Relaxed structures: P63/mmc Ru2B3(10-11) on Fm-3m Au(111)

1 cell of Ru2B3(10-11) on 5 of Au(111), with [1-210] along [10-1]; the film is strained by +0.0% and −3.2% in the plane and +1.1% along its normal. The learned potential PET-MAD placed the film on the substrate, for up to three pairs of terminations. DFT then relaxed up to 6 Å on each side of the interface, with the rest of the substrate held and the rest of the film rigid, and the same atoms of each slab alone.

The interface (25 Au, 30 B and 20 Ru atoms), relaxed in r2SCAN+rVV10:
75
Lattice="2.9074 0 0 -1.4537 12.5892 0 0 0 36" pbc="T T F"
Au 0.002 1.676 6.548
Au 1.455 4.194 6.548
Au 0.002 6.712 6.548
Au 1.455 9.229 6.548
Au 0.002 11.747 6.548
Au 1.454 2.514 8.976
Au 0 5.032 8.976
Au 1.454 7.549 8.976
Au 0 10.067 8.976
Au 1.454 12.585 8.976
Au 1.454 0.839 11.347
Au 0 3.357 11.347
Au 1.454 5.875 11.347
Au 0 8.393 11.347
Au 1.454 10.911 11.347
Au 0.009 6.666 13.647
Au 1.462 9.213 13.639
Au 0.012 1.701 13.757
Au 1.464 4.147 13.763
Au 0.01 11.793 13.753
Au 0.003 9.927 15.928
Au 1.455 7.431 16.024
Au 0.008 0.166 16.14
Au 0.005 5.026 16.122
Au 1.459 2.679 16.316
B 1.46 10.126 17.68
B 1.461 0.997 17.761
B 1.46 7.317 18.198
Ru 0.006 11.509 18.215
Ru 1.46 5.277 18.579
Ru 0.007 8.816 18.674
Ru 1.46 2.588 19.116
B 0.007 6.724 19.101
B 1.461 0.541 19.537
B 0.006 4.094 19.6
B 0.007 10.453 20.077
B 0.007 1.454 20.2
B 0.007 7.809 20.604
Ru 1.46 11.95 20.649
Ru 0.006 5.721 21.042
Ru 1.461 9.281 21.185
Ru 0.007 3.07 21.605
B 1.46 7.193 21.599
B 0.008 0.989 22.019
B 1.461 4.546 22.144
B 1.461 10.909 22.569
B 1.461 1.896 22.689
B 1.461 8.248 23.102
Ru 0.008 12.398 23.112
Ru 1.46 6.182 23.53
Ru 0.007 9.729 23.669
Ru 1.461 3.513 24.082
B 0.007 7.663 24.095
B 1.46 1.43 24.501
B 0.008 5.007 24.63
B 0.008 11.366 25.06
B 0.007 2.329 25.169
Ru 0.007 0.253 25.593
B 0.008 8.716 25.607
Ru 0.007 6.634 26.015
Ru 1.461 10.194 26.165
Ru 0.007 3.976 26.527
B 1.461 8.113 26.599
B 0.008 1.886 26.968
B 1.46 5.432 27.159
B 1.461 2.823 27.596
B 1.463 11.882 27.675
Ru 1.461 0.796 28.089
B 1.464 9.165 28.165
Ru 1.462 7.083 28.52
Ru 0.009 10.623 28.541
Ru 1.461 4.373 29.026
B 0.01 8.566 28.956
B 1.451 2.352 29.323
B 0.011 5.733 29.444

The strained slab of P63/mmc Ru2B3(10-11) alone (30 B and 20 Ru atoms), relaxed in r2SCAN+rVV10:
50
Lattice="2.9074 0 0 -1.4537 12.5892 0 0 0 25.6" pbc="T T F"
B 1.459 10.152 6.998
B 1.462 0.992 7.097
Ru 0.006 11.538 7.337
B 1.458 7.304 7.428
Ru 1.458 5.271 7.845
Ru 0.005 8.82 7.859
Ru 1.459 2.545 8.339
B 0.005 6.73 8.251
B 1.458 0.481 8.802
B 0.005 4.059 8.769
B 0.005 10.461 9.225
B 0.005 1.423 9.428
B 0.006 7.788 9.794
Ru 1.458 11.924 9.86
Ru 0.005 5.705 10.245
Ru 1.46 9.263 10.371
Ru 0.005 3.052 10.814
B 1.459 7.18 10.794
B 0.005 0.971 11.233
B 1.459 4.536 11.338
B 1.459 10.881 11.767
B 1.458 1.875 11.894
B 1.458 8.227 12.302
Ru 0.005 12.377 12.312
Ru 1.457 6.161 12.73
Ru 0.005 9.708 12.869
Ru 1.459 3.492 13.282
B 0.005 7.641 13.295
B 1.458 1.409 13.701
B 0.005 4.986 13.83
B 0.006 11.345 14.26
B 0.005 2.308 14.369
Ru 0.005 0.232 14.793
B 0.006 8.694 14.807
Ru 0.004 6.613 15.215
Ru 1.459 10.172 15.365
Ru 0.005 3.955 15.727
B 1.459 8.092 15.799
B 0.006 1.865 16.169
B 1.458 5.411 16.359
B 1.459 2.802 16.796
B 1.461 11.861 16.875
Ru 1.459 0.775 17.289
B 1.462 9.144 17.366
Ru 1.46 7.062 17.72
Ru 0.007 10.602 17.741
Ru 1.459 4.352 18.226
B 0.008 8.545 18.156
B 1.448 2.33 18.523
B 0.009 5.712 18.644

The interface (25 Au, 30 B and 20 Ru atoms), relaxed in r2SCAN+rVV10:
75
Lattice="2.9074 0 0 -1.4537 12.5892 0 0 0 38.4" pbc="T T F"
Au 0.002 1.676 7.338
Au 1.455 4.194 7.338
Au 0.002 6.712 7.338
Au 1.455 9.229 7.338
Au 0.002 11.747 7.338
Au 1.454 2.514 9.766
Au 0 5.032 9.766
Au 1.454 7.549 9.766
Au 0 10.067 9.766
Au 1.454 12.585 9.766
Au 1.454 0.839 12.137
Au 0 3.357 12.137
Au 1.454 5.875 12.137
Au 0 8.393 12.137
Au 1.454 10.911 12.137
Au 0.006 1.686 14.544
Au 1.458 4.156 14.481
Au 0.002 6.727 14.477
Au 1.46 9.171 14.525
Au 0.002 11.752 14.467
Au 2.899 0.04 16.796
Au 1.442 5.849 16.756
Au 0.003 10.064 16.778
Au -0.01 3.426 16.889
Au -0.013 7.686 18.156
Ru 1.439 1.714 18.576
B -0.016 3.187 19.093
Ru -0.013 11.559 19.103
B -0.012 9.484 19.47
B -0.014 0.482 19.591
B -0.015 6.642 20.042
B 1.441 10.353 20.095
B -0.016 4.208 20.447
Ru 1.441 8.262 20.557
Ru -0.016 2.087 21.013
Ru 1.438 5.644 21.163
B 1.438 3.587 21.521
Ru 1.439 11.983 21.532
B 1.439 9.892 21.933
B 1.44 0.877 22.084
B 1.438 7.257 22.538
B -0.015 10.807 22.622
B 1.437 4.599 23.057
Ru -0.015 8.73 23.064
Ru 1.438 2.516 23.468
Ru -0.016 6.074 23.649
B -0.017 3.989 24.037
Ru -0.017 12.436 24.015
B -0.016 10.359 24.451
B -0.017 1.329 24.586
B -0.015 7.702 25.003
B 1.438 11.26 25.13
B -0.016 5.044 25.546
Ru 1.438 9.194 25.556
Ru -0.017 2.965 25.944
Ru 1.438 6.517 26.113
Ru -0.015 0.302 26.505
B 1.437 4.452 26.544
B 1.438 1.782 27.04
B 1.437 10.823 26.952
B 1.438 8.158 27.488
B -0.016 11.729 27.636
Ru -0.016 9.642 28.039
B 1.438 5.469 28.092
Ru 1.439 3.408 28.436
Ru -0.015 6.979 28.567
Ru 1.439 0.782 29.023
B -0.014 4.854 29.21
B -0.013 2.304 29.418
B -0.015 11.309 29.492
B 1.438 12.146 30.023
B -0.013 8.545 30.116
Ru 1.439 10.09 30.387
B -0.015 5.911 30.487
Ru 1.439 7.29 31.012

The strained slab of P63/mmc Ru2B3(10-11) alone (30 B and 20 Ru atoms), relaxed in r2SCAN+rVV10:
50
Lattice="2.9074 0 0 -1.4537 12.5892 0 0 0 25.6" pbc="T T F"
Ru 1.431 1.756 6.573
B -0.02 3.107 7.147
Ru -0.023 11.565 7.18
B -0.024 0.518 7.552
B -0.023 9.511 7.564
B -0.023 6.785 8.149
B 1.431 10.349 8.104
B -0.022 4.211 8.453
Ru 1.432 8.278 8.558
Ru -0.023 2.1 9.042
Ru 1.431 5.663 9.149
B 1.431 3.603 9.528
Ru 1.431 12.007 9.556
B 1.432 9.915 9.958
B 1.432 0.89 10.101
B 1.432 7.279 10.55
B -0.022 10.827 10.64
B 1.431 4.623 11.053
Ru -0.021 8.751 11.083
Ru 1.431 2.538 11.481
Ru -0.022 6.094 11.651
B -0.022 4.013 12.047
Ru -0.022 12.458 12.031
B -0.022 10.379 12.463
B -0.023 1.349 12.598
B -0.021 7.722 13.014
B 1.432 11.28 13.142
B -0.022 5.064 13.557
Ru 1.432 9.214 13.568
Ru -0.023 2.985 13.955
Ru 1.432 6.538 14.125
Ru -0.021 0.322 14.517
B 1.431 4.472 14.556
B 1.431 10.843 14.964
B 1.432 1.803 15.052
B 1.431 8.178 15.5
B -0.022 11.75 15.648
B 1.432 5.489 16.103
Ru -0.023 9.662 16.051
Ru 1.433 3.428 16.448
Ru -0.021 6.999 16.579
Ru 1.433 0.802 17.035
B -0.02 4.875 17.221
B -0.019 2.325 17.43
B -0.021 11.33 17.504
B 1.432 12.167 18.034
B -0.019 8.566 18.128
Ru 1.433 10.111 18.399
B -0.021 5.931 18.499
Ru 1.433 7.31 19.024
